Relaxed structures from a DFT study of benzene adsorbed on TiN(111), with a full layer of O in the places of the next N

They can include metastable forms and reference structures, such as a clean host or a free molecule. Learned potentials proposed many of the starting structures, and made any amorphous part.

A slab (C6H6N36O24Ti48), relaxed in r2SCAN+rVV10 with the first 48 atoms held:
120
Lattice="10.3475 0 0 -5.1737 8.9612 0 0 0 30" pbc="T T F"
O 1.725 0 5
O 6.898 0 5
O -0.862 1.494 5
O 4.311 1.494 5
O 1.725 2.987 5
O 6.898 2.987 5
O -0.862 4.481 5
O 4.311 4.481 5
O -3.449 5.974 5
O 1.725 5.974 5
O -0.862 7.468 5
O 4.311 7.468 5
Ti 3.449 0 5.95
Ti 8.623 0 5.95
Ti 0.862 1.494 5.95
Ti 6.036 1.494 5.95
Ti -1.725 2.987 5.95
Ti 3.449 2.987 5.95
Ti 0.862 4.481 5.95
Ti 6.036 4.481 5.95
Ti -1.725 5.974 5.95
Ti 3.449 5.974 5.95
Ti -4.311 7.468 5.95
Ti 0.862 7.468 5.95
N 0 0 7.17
N 5.174 0 7.17
N 2.587 1.494 7.17
N 7.761 1.494 7.17
N 0 2.987 7.17
N 5.174 2.987 7.17
N -2.587 4.481 7.17
N 2.587 4.481 7.17
N 0 5.974 7.17
N 5.174 5.974 7.17
N -2.587 7.468 7.17
N 2.587 7.468 7.17
Ti 1.725 0 8.389
Ti 6.898 0 8.389
Ti -0.862 1.494 8.389
Ti 4.311 1.494 8.389
Ti 1.725 2.987 8.389
Ti 6.898 2.987 8.389
Ti -0.862 4.481 8.389
Ti 4.311 4.481 8.389
Ti -3.449 5.974 8.389
Ti 1.725 5.974 8.389
Ti -0.862 7.468 8.389
Ti 4.311 7.468 8.389
N 3.45 0.002 9.608
N 8.624 0.001 9.609
N 0.864 1.494 9.609
N 6.037 1.496 9.61
N -1.723 2.989 9.611
N 3.449 2.989 9.609
N 0.862 4.482 9.609
N 6.037 4.482 9.61
N -1.724 5.976 9.611
N 3.449 5.976 9.609
N -4.31 7.468 9.609
N 0.863 7.47 9.609
Ti 0.001 0.002 10.819
Ti 5.175 0.003 10.819
Ti 2.589 1.496 10.822
Ti 7.763 1.494 10.819
Ti 0.004 2.989 10.819
Ti 5.173 2.99 10.819
Ti -2.585 4.483 10.82
Ti 2.588 4.483 10.819
Ti 0.004 5.977 10.819
Ti 5.174 5.978 10.819
Ti -2.586 7.472 10.819
Ti 2.588 7.471 10.822
N 1.726 0.002 12.058
N 6.899 0.002 12.058
N -0.863 1.498 12.059
N 4.313 1.496 12.058
N 1.726 2.99 12.058
N 6.9 2.99 12.058
N -0.861 4.483 12.059
N 4.315 4.483 12.059
N -3.448 5.976 12.059
N 1.726 5.976 12.058
N -0.862 7.468 12.06
N 4.313 7.471 12.058
Ti 3.458 0.016 13.301
Ti 8.632 0.008 13.3
Ti 0.872 1.501 13.296
Ti 6.042 1.504 13.295
Ti -1.714 2.993 13.315
Ti 3.452 2.998 13.298
Ti 0.871 4.493 13.298
Ti 6.037 4.493 13.316
Ti -1.715 5.991 13.314
Ti 3.45 5.986 13.296
Ti -4.306 7.481 13.296
Ti 0.871 7.483 13.299
O 0 0.001 14.232
O 5.174 0.002 14.233
O 2.588 1.494 14.232
O 7.761 1.493 14.227
O 0.003 2.987 14.228
O 5.172 2.988 14.227
O -2.586 4.482 14.2
O 2.588 4.481 14.232
O 0.003 5.976 14.229
O 5.172 5.976 14.228
O -2.586 7.471 14.228
O 2.587 7.47 14.232
H 6.45 2.353 17.047
H 8.926 2.29 17.065
C 8.407 3.242 17.076
C 7.017 3.277 17.067
C -1.215 4.429 17.09
H -0.131 4.4 17.089
H 5.268 4.526 17.054
C 6.352 4.499 17.07
C -3.27 5.686 17.084
C -1.879 5.651 17.094
H -3.787 6.639 17.078
H -1.314 6.576 17.097

A slab (C6H6N36O24Ti48), relaxed in r2SCAN+rVV10 with the first 48 atoms held:
120
Lattice="10.3475 0 0 -5.1737 8.9612 0 0 0 30" pbc="T T F"
O 1.725 0 5
O 6.898 0 5
O -0.862 1.494 5
O 4.311 1.494 5
O 1.725 2.987 5
O 6.898 2.987 5
O -0.862 4.481 5
O 4.311 4.481 5
O -3.449 5.974 5
O 1.725 5.974 5
O -0.862 7.468 5
O 4.311 7.468 5
Ti 3.449 0 5.95
Ti 8.623 0 5.95
Ti 0.862 1.494 5.95
Ti 6.036 1.494 5.95
Ti -1.725 2.987 5.95
Ti 3.449 2.987 5.95
Ti 0.862 4.481 5.95
Ti 6.036 4.481 5.95
Ti -1.725 5.974 5.95
Ti 3.449 5.974 5.95
Ti -4.311 7.468 5.95
Ti 0.862 7.468 5.95
N 0 0 7.17
N 5.174 0 7.17
N 2.587 1.494 7.17
N 7.761 1.494 7.17
N 0 2.987 7.17
N 5.174 2.987 7.17
N -2.587 4.481 7.17
N 2.587 4.481 7.17
N 0 5.974 7.17
N 5.174 5.974 7.17
N -2.587 7.468 7.17
N 2.587 7.468 7.17
Ti 1.725 0 8.389
Ti 6.898 0 8.389
Ti -0.862 1.494 8.389
Ti 4.311 1.494 8.389
Ti 1.725 2.987 8.389
Ti 6.898 2.987 8.389
Ti -0.862 4.481 8.389
Ti 4.311 4.481 8.389
Ti -3.449 5.974 8.389
Ti 1.725 5.974 8.389
Ti -0.862 7.468 8.389
Ti 4.311 7.468 8.389
N 8.624 0.002 9.619
N 0.871 1.48 9.595
N 6.045 1.509 9.594
N -1.725 2.993 9.615
N 3.45 2.99 9.619
N 0.86 4.486 9.614
N 6.041 4.483 9.615
N -1.724 5.976 9.605
N 3.434 5.975 9.595
N -4.306 7.469 9.614
N 0.858 7.465 9.616
N -1.725 8.956 9.616
Ti 0.024 0.002 10.838
Ti 5.198 0.042 10.78
Ti 2.577 1.475 10.829
Ti 7.75 1.518 10.832
Ti 0.024 2.949 10.783
Ti 5.2 2.991 10.832
Ti 2.576 4.502 10.838
Ti 5.129 5.976 10.783
Ti 2.575 7.45 10.829
Ti -2.559 4.53 10.879
Ti -0.051 5.978 10.874
Ti -2.558 7.425 10.874
N -0.831 4.434 12.009
N 6.842 5.978 12.009
N -0.833 7.519 12.01
N 1.724 0.006 12.058
N 6.898 0.014 12.059
N -0.851 1.491 12.062
N 4.324 1.5 12.059
N 1.726 2.978 12.065
N 6.898 2.987 12.06
N 4.303 4.489 12.062
N 1.73 5.976 12.059
N 4.303 7.464 12.064
Ti -1.7 3.024 13.202
Ti 0.825 4.488 13.205
Ti 6.056 4.521 13.202
Ti -4.287 7.44 13.205
Ti 0.827 7.476 13.202
Ti -1.7 8.935 13.202
Ti 8.637 0.009 13.327
Ti 3.449 3.004 13.327
Ti 0.87 1.514 13.369
Ti 6.038 1.498 13.377
Ti 3.463 5.991 13.369
O 0.001 0.006 14.238
O 2.587 1.496 14.239
O 7.754 1.489 14.241
O 5.173 2.979 14.242
O 2.591 4.485 14.239
O 2.589 7.469 14.239
O 5.175 0.002 14.254
O -0.002 2.99 14.257
O -2.574 4.504 14.339
O -0.02 5.977 14.342
O 5.177 5.974 14.257
O -2.574 7.452 14.342
Ti -1.723 5.978 14.966
H -1.05 3.593 17.089
H 6.894 4.206 17.087
H 0.677 5.369 17.088
H 6.22 6.589 17.087
H 0.006 7.757 17.089
H -2.395 8.363 17.087
C -1.341 4.633 17.173
C -2.701 4.98 17.171
C -0.37 5.633 17.171
C -3.081 6.321 17.172
C -0.749 6.984 17.173
C -2.1 7.325 17.171

A slab (C6H6N36O24Ti48), relaxed in rev-vdW-DF2 with the first 48 atoms held:
120
Lattice="10.362 0 0 -5.181 8.9737 0 0 0 30.042" pbc="T T F"
O 1.727 0 5.007
O 6.908 0 5.007
O -0.863 1.496 5.007
O 4.317 1.496 5.007
O 1.727 2.991 5.007
O 6.908 2.991 5.007
O -0.863 4.487 5.007
O 4.317 4.487 5.007
O -3.454 5.982 5.007
O 1.727 5.982 5.007
O -0.863 7.479 5.007
O 4.317 7.479 5.007
Ti 3.454 0 5.958
Ti 8.635 0 5.958
Ti 0.863 1.496 5.958
Ti 6.045 1.496 5.958
Ti -1.727 2.991 5.958
Ti 3.454 2.991 5.958
Ti 0.863 4.487 5.958
Ti 6.045 4.487 5.958
Ti -1.727 5.982 5.958
Ti 3.454 5.982 5.958
Ti -4.317 7.479 5.958
Ti 0.863 7.479 5.958
N 0 0 7.18
N 5.181 0 7.18
N 2.591 1.496 7.18
N 7.772 1.496 7.18
N 0 2.991 7.18
N 5.181 2.991 7.18
N -2.591 4.487 7.18
N 2.591 4.487 7.18
N 0 5.982 7.18
N 5.181 5.982 7.18
N -2.591 7.479 7.18
N 2.591 7.479 7.18
Ti 1.727 0 8.401
Ti 6.908 0 8.401
Ti -0.863 1.496 8.401
Ti 4.317 1.496 8.401
Ti 1.727 2.991 8.401
Ti 6.908 2.991 8.401
Ti -0.863 4.487 8.401
Ti 4.317 4.487 8.401
Ti -3.454 5.982 8.401
Ti 1.727 5.982 8.401
Ti -0.863 7.479 8.401
Ti 4.317 7.479 8.401
N 3.455 0.002 9.622
N 8.636 0.001 9.622
N 0.865 1.497 9.622
N 6.045 1.498 9.622
N -1.726 2.993 9.623
N 3.454 2.993 9.622
N 0.863 4.489 9.623
N 6.045 4.489 9.623
N -1.726 5.984 9.623
N 3.454 5.984 9.622
N -4.316 7.479 9.622
N 0.864 7.48 9.622
Ti 0.002 0.003 10.835
Ti 5.182 0.003 10.834
Ti 2.591 1.498 10.836
Ti 7.773 1.497 10.834
Ti 0.003 2.993 10.835
Ti 5.181 2.993 10.834
Ti -2.589 4.49 10.836
Ti 2.592 4.49 10.835
Ti 0.002 5.986 10.835
Ti 5.181 5.986 10.834
Ti -2.589 7.482 10.835
Ti 2.592 7.48 10.836
N 1.728 0.003 12.073
N 6.908 0.002 12.072
N -0.863 1.499 12.074
N 4.318 1.497 12.072
N 1.728 2.993 12.073
N 6.909 2.993 12.073
N -0.863 4.489 12.074
N 4.32 4.489 12.074
N -3.453 5.984 12.074
N 1.728 5.985 12.073
N -0.863 7.479 12.075
N 4.318 7.48 12.072
Ti 3.461 0.013 13.316
Ti 8.643 0.007 13.315
Ti 0.871 1.502 13.318
Ti 6.05 1.506 13.316
Ti -1.719 2.998 13.328
Ti 3.455 3.002 13.316
Ti 0.868 4.496 13.313
Ti 6.045 4.497 13.328
Ti -1.719 5.997 13.331
Ti 3.455 5.993 13.318
Ti -4.312 7.488 13.314
Ti 0.87 7.492 13.317
O -2.59 4.487 14.234
O 0 0.001 14.259
O 5.181 0.001 14.259
O 2.591 1.497 14.259
O 7.771 1.494 14.255
O 0.003 2.991 14.256
O 5.179 2.99 14.254
O 2.591 4.488 14.259
O 0.001 5.985 14.257
O 5.178 5.985 14.255
O -2.591 7.481 14.256
O 2.59 7.479 14.259
H 6.6 2.22 17.158
H -1.278 2.385 17.182
C 7.082 3.2 17.174
C -1.886 3.292 17.188
H 5.216 4.29 17.154
C 6.306 4.361 17.172
C -1.269 4.545 17.199
H -0.179 4.617 17.2
C 6.923 5.614 17.183
C -2.045 5.706 17.197
H 6.316 6.522 17.173
H -1.562 6.686 17.197

A slab (C6H6N36O24Ti48), relaxed in vdW-DF2 with the first 48 atoms held:
120
Lattice="10.6041 0 0 -5.3021 9.1834 0 0 0 30.744" pbc="T T F"
O 1.768 0 5.124
O 7.069 0 5.124
O -0.883 1.531 5.124
O 4.418 1.531 5.124
O 1.768 3.061 5.124
O 7.069 3.061 5.124
O -0.883 4.592 5.124
O 4.418 4.592 5.124
O -3.535 6.122 5.124
O 1.768 6.122 5.124
O -0.883 7.653 5.124
O 4.418 7.653 5.124
Ti 3.534 0 6.098
Ti 8.837 0 6.098
Ti 0.883 1.531 6.098
Ti 6.186 1.531 6.098
Ti -1.768 3.061 6.098
Ti 3.534 3.061 6.098
Ti 0.883 4.592 6.098
Ti 6.186 4.592 6.098
Ti -1.768 6.122 6.098
Ti 3.534 6.122 6.098
Ti -4.418 7.653 6.098
Ti 0.883 7.653 6.098
N 0 0 7.348
N 5.302 0 7.348
N 2.651 1.531 7.348
N 7.953 1.531 7.348
N 0 3.061 7.348
N 5.302 3.061 7.348
N -2.651 4.592 7.348
N 2.651 4.592 7.348
N 0 6.122 7.348
N 5.302 6.122 7.348
N -2.651 7.653 7.348
N 2.651 7.653 7.348
Ti 1.768 0 8.597
Ti 7.069 0 8.597
Ti -0.883 1.531 8.597
Ti 4.418 1.531 8.597
Ti 1.768 3.061 8.597
Ti 7.069 3.061 8.597
Ti -0.883 4.592 8.597
Ti 4.418 4.592 8.597
Ti -3.535 6.122 8.597
Ti 1.768 6.122 8.597
Ti -0.883 7.653 8.597
Ti 4.418 7.653 8.597
N 3.536 0.002 9.831
N 8.838 0.001 9.832
N 0.884 4.593 9.832
N 6.186 4.593 9.833
N 0.884 1.532 9.851
N 6.186 1.533 9.852
N -1.766 3.062 9.853
N 3.536 3.063 9.852
N -1.767 6.124 9.853
N 3.535 6.124 9.852
N -4.417 7.654 9.852
N 0.885 7.654 9.851
Ti 5.273 0.003 11.088
Ti 10.575 0.003 11.088
Ti 2.667 1.507 11.089
Ti 7.97 1.506 11.086
Ti 0.019 3.089 11.091
Ti 5.319 3.091 11.093
Ti 2.623 4.595 11.087
Ti 7.924 4.595 11.09
Ti 0.018 6.1 11.088
Ti 5.318 6.099 11.089
Ti -2.634 7.684 11.09
Ti 2.667 7.682 11.092
N 1.78 0.002 12.35
N 7.082 0.002 12.35
N 1.763 3.074 12.35
N -0.869 4.594 12.35
N 4.412 1.521 12.352
N 9.715 1.522 12.353
N 7.063 3.073 12.351
N 4.434 4.594 12.353
N 1.762 6.113 12.352
N 7.063 6.114 12.353
N -0.889 7.665 12.35
N 4.412 7.667 12.35
Ti 0.887 1.539 13.571
Ti 6.192 1.538 13.567
Ti -1.76 3.065 13.571
Ti 3.535 3.069 13.567
Ti -1.763 6.135 13.572
Ti 3.533 6.131 13.567
Ti -4.41 7.662 13.566
Ti 0.89 7.662 13.571
Ti 3.543 0.013 13.78
Ti 8.845 0.007 13.779
Ti 0.886 4.602 13.778
Ti 6.187 4.601 13.808
O 7.943 4.593 14.547
O 5.289 0.001 14.573
O 10.591 0.001 14.573
O 2.658 1.519 14.572
O 7.96 1.518 14.569
O 0.011 3.076 14.569
O 5.308 3.075 14.569
O 2.637 4.593 14.571
O 0.009 6.113 14.57
O 5.305 6.115 14.57
O -2.641 7.672 14.568
O 2.66 7.67 14.571
H 8.499 2.211 17.609
H 6.092 2.824 17.61
C 8.206 3.254 17.61
C 6.849 3.599 17.61
H -0.371 3.989 17.592
C -1.421 4.257 17.6
C 6.469 4.948 17.6
H 5.419 5.215 17.596
C -1.8 5.606 17.59
C -3.157 5.951 17.59
H -1.043 6.381 17.573
H -3.451 6.994 17.573
